Relaxed point defects in CaNaGeTeSe2 (C2/m)

Each is one defect in a periodic cell, named by the atoms that it adds and removes. Nearby atoms may have rearranged, and its site needn't be the most stable one. Unless it was free, the lattice is the bulk crystal's, which may come from another functional.

Se in place of one Te atom (Ca8Ge8Na8Se17Te7, charge -2), relaxed in r2SCAN+rVV10:
48
Lattice="5.7415 -6.083 -7.4903 5.7415 6.083 -7.4903 8.6362 -6.083 7.9786" pbc="T T T"
Ge 11.512 -0.005 -13.744
Na 10.385 -2.389 -11.089
Te 11.773 -0.004 -9.364
Se 8.147 -1.993 -9.106
Se 8.15 1.985 -9.11
Se 11.571 -3.843 -8.986
Ge 9.325 -0.005 -8.52
Ca 5.753 -2.1 -7.413
Ca 5.755 2.092 -7.412
Ca 9.373 -4.057 -7.25
Ca 12.914 -2.089 -7.219
Ca 16.518 -4.04 -7.125
Ge 12.935 -6.087 -6.536
Ge 9.398 -0.001 -6.091
Se 6.898 -4.092 -5.578
Se 6.897 4.085 -5.575
Se 10.703 -6.086 -5.482
Se 14.051 -4.142 -5.505
Se 10.498 -1.998 -5.432
Se 10.494 1.996 -5.43
Te 6.932 -0.005 -5.306
Te 17.705 -6.09 -4.912
Na 11.836 -8.278 -3.555
Na 11.829 -3.892 -3.557
Na 4.645 -3.7 -3.608
Na 8.246 -2.346 -3.4
Na 8.238 2.341 -3.399
Na 15.417 -2.548 -3.328
Te 2.412 -0.002 -1.97
Te 9.975 -0.006 -1.735
Te 13.213 -6.084 -1.583
Ge 7.073 -0.005 -1.632
Se 9.656 -8.084 -1.464
Se 9.653 -4.091 -1.464
Se 5.831 -2.25 -1.494
Se 13.272 -10.102 -1.321
Se 13.274 -2.071 -1.319
Ge 10.749 -6.087 -0.793
Ca 3.63 -2.032 0.239
Ca 7.171 -4.003 0.274
Ca 10.776 -2.053 0.364
Ge 10.81 -6.084 1.635
Se 8.31 -1.95 1.985
Se 11.932 -8.099 2.252
Se 11.933 -4.071 2.253
Te 8.37 -6.089 2.455
Na 9.675 -3.546 4.163
Ge 8.588 -6.086 6.771

One interstitial Na atom (Ca16Ge16Na17Se32Te16, charge +1), relaxed in r2SCAN+rVV10:
97
Lattice="-2.1471 -12.166 7.6124 2.1471 -12.166 -7.6124 12.2306 0 8.1007" pbc="T T T"
Ge 2.162 -12.165 -6.396
Na 4.672 -12.159 -3.681
Te 2.309 -12.163 -1.881
Te 9.603 -12.165 -1.829
Se 2.453 -16.247 -1.688
Se 2.457 -8.084 -1.688
Se 5.987 -14.122 -1.65
Se 5.986 -10.21 -1.648
Ge 3.571 -18.252 -1.082
Ge 3.573 -6.079 -1.081
Ge 7.181 -12.166 -0.968
Ca 0.018 -20.327 0.038
Ca 0.018 -4.003 0.04
Ca 7.182 -16.17 0.21
Ca 3.586 -14.25 0.17
Ca 3.586 -10.081 0.173
Ca 7.183 -8.161 0.211
Ca 10.789 -14.227 0.369
Ca 10.787 -10.104 0.37
Ge 3.628 -18.245 1.334
Ge -0.023 -12.166 1.259
Ge 3.628 -6.087 1.336
Ge 7.192 -12.166 1.455
Se 1.127 -14.157 1.832
Se 1.126 -10.174 1.833
Se 1.21 -22.375 1.897
Se 4.747 -20.25 1.939
Se 4.745 -4.081 1.941
Se 1.211 -1.955 1.897
Se 4.772 -16.261 1.952
Se 8.333 -14.158 2.041
Se 8.331 -10.173 2.042
Se 4.773 -8.07 1.953
Te 1.187 -18.215 2.171
Se 11.941 -16.241 2.199
Se 11.941 -8.089 2.197
Te 1.187 -6.116 2.172
Te 4.77 -12.168 2.314
Te 8.371 -18.239 2.409
Te 8.371 -6.094 2.409
Te 11.972 -12.165 2.569
Na 2.528 -20.51 3.928
Na 2.525 -15.773 3.929
Na 2.524 -8.558 3.93
Na 2.524 -3.817 3.929
Na 6.14 -21.863 4.031
Na 6.141 -2.47 4.033
Na 6.14 -14.635 4.054
Na 6.138 -9.702 4.053
Na 9.737 -20.682 4.191
Na 9.691 -15.817 4.159
Na 9.691 -8.515 4.16
Na 9.738 -3.649 4.19
Na 13.29 -14.634 4.32
Na 13.29 -9.685 4.317
Te 0.28 -12.165 5.552
Te 3.865 -18.212 5.694
Te 3.863 -6.117 5.69
Te 7.508 -12.165 5.778
Te 11.058 -18.259 5.941
Se 0.28 -16.263 5.912
Se 0.281 -8.069 5.91
Te 11.06 -6.07 5.94
Se 3.924 -14.157 6.029
Se 3.923 -10.175 6.029
Se 7.489 -20.255 6.153
Se 7.482 -16.267 6.161
Se 7.484 -8.064 6.16
Se 7.491 -4.076 6.154
Se 11.095 -22.338 6.309
Se 11.044 -14.173 6.262
Se 11.044 -10.156 6.262
Se 11.097 -1.993 6.309
Ge 5.074 -12.166 6.603
Ge 8.617 -18.257 6.774
Ge 8.619 -6.074 6.773
Ge 12.076 -12.164 6.945
Ca 1.464 -14.253 7.689
Ca 1.465 -10.079 7.691
Ca 5.057 -16.171 7.869
Ca 5.057 -8.159 7.865
Ca 8.642 -14.249 7.982
Ca 8.641 -10.082 7.984
Ca 12.225 -16.172 8.095
Ca 12.226 -8.158 8.095
Ge 5.205 -12.165 9.018
Ge 8.666 -18.256 9.193
Ge 8.667 -6.075 9.193
Se 6.239 -14.173 9.701
Te 2.739 -12.168 9.746
Se 6.236 -10.156 9.7
Se 9.801 -16.266 9.806
Se 9.802 -8.065 9.806
Te 9.777 -12.168 10.19
Na 11.151 -14.633 11.916
Na 11.146 -9.701 11.915
Ge 10.087 -12.165 14.508

Na in place of one Ca atom (Ca15Ge16Na17Se32Te16, charge -1), relaxed in r2SCAN+rVV10:
96
Lattice="-2.1471 -12.166 7.6124 2.1471 -12.166 -7.6124 12.2306 0 8.1007" pbc="T T T"
Ge 2.191 -12.154 -6.401
Na 1.078 -14.631 -3.802
Na 1.084 -9.71 -3.838
Te 2.41 -12.17 -2.046
Te 9.599 -12.149 -1.802
Se 2.447 -16.263 -1.7
Se 2.441 -8.082 -1.695
Se 6.034 -14.162 -1.579
Se 6.033 -10.172 -1.574
Ge 3.57 -18.277 -1.095
Ge 3.575 -6.086 -1.093
Ge 7.168 -12.169 -0.967
Na 0.001 -20.332 0.003
Ca 0 -16.278 0.001
Ca 0 -8.159 -0.001
Ca -0.001 -4.028 0
Ca 3.583 -14.251 0.123
Ca 3.59 -10.109 0.122
Ca 7.192 -16.184 0.243
Ca 7.201 -8.154 0.252
Ca 10.795 -14.215 0.363
Ca 10.848 -10.073 0.376
Ge 0.021 -12.183 1.208
Ge 3.598 -18.253 1.33
Ge 3.62 -6.084 1.324
Ge 7.213 -12.166 1.452
Se 1.135 -14.187 1.809
Se 1.146 -10.183 1.823
Se 1.144 -2.019 1.811
Se 1.162 -22.359 1.854
Se 4.751 -20.248 1.937
Se 4.764 -16.259 1.93
Se 4.741 -8.085 1.94
Se 4.74 -4.083 1.939
Se 8.345 -14.162 2.068
Se 8.354 -10.182 2.064
Te 1.202 -18.248 2.216
Se 11.93 -16.253 2.184
Se 11.912 -8.079 2.229
Te 1.189 -6.093 2.166
Te 4.778 -12.171 2.293
Te 8.367 -18.258 2.413
Te 8.36 -6.071 2.408
Te 11.98 -12.179 2.537
Na 2.515 -20.706 3.918
Na 2.523 -15.808 3.913
Na 2.521 -8.536 3.932
Na 2.516 -3.635 3.926
Na 6.113 -21.868 4.05
Na 6.116 -14.633 4.052
Na 6.113 -9.718 4.05
Na 6.116 -2.442 4.05
Na 9.716 -20.706 4.184
Na 9.707 -15.808 4.188
Na 9.713 -8.535 4.171
Na 9.715 -3.635 4.172
Te 0.251 -12.178 5.562
Te 3.862 -18.257 5.689
Te 3.871 -6.068 5.693
Te 7.451 -12.17 5.808
Te 11.03 -18.247 5.886
Se 0.299 -16.254 5.917
Se 0.321 -8.079 5.872
Te 11.041 -6.092 5.935
Se 3.887 -14.163 6.033
Se 3.874 -10.183 6.038
Se 11.068 -22.358 6.25
Se 7.48 -20.247 6.163
Se 7.466 -16.26 6.172
Se 7.49 -8.086 6.161
Se 7.49 -4.082 6.161
Se 11.096 -14.188 6.292
Se 11.082 -10.184 6.279
Se 11.088 -2.019 6.288
Ge 5.016 -12.166 6.649
Ge 8.633 -18.253 6.771
Ge 8.61 -6.084 6.776
Ge 12.208 -12.183 6.894
Ca 1.435 -14.215 7.735
Ca 1.38 -10.073 7.726
Ca 5.029 -8.153 7.847
Ca 5.038 -16.185 7.859
Ca 8.648 -14.251 7.977
Ca 8.639 -10.11 7.981
Ge 5.062 -12.169 9.068
Ge 8.662 -18.277 9.196
Ge 8.655 -6.085 9.193
Se 6.197 -14.162 9.679
Se 6.194 -10.171 9.675
Se 9.782 -16.263 9.801
Se 9.789 -8.081 9.795
Te 2.631 -12.151 9.903
Te 9.82 -12.171 10.149
Na 11.154 -14.633 11.905
Na 11.143 -9.704 11.939
Ge 10.04 -12.153 14.501
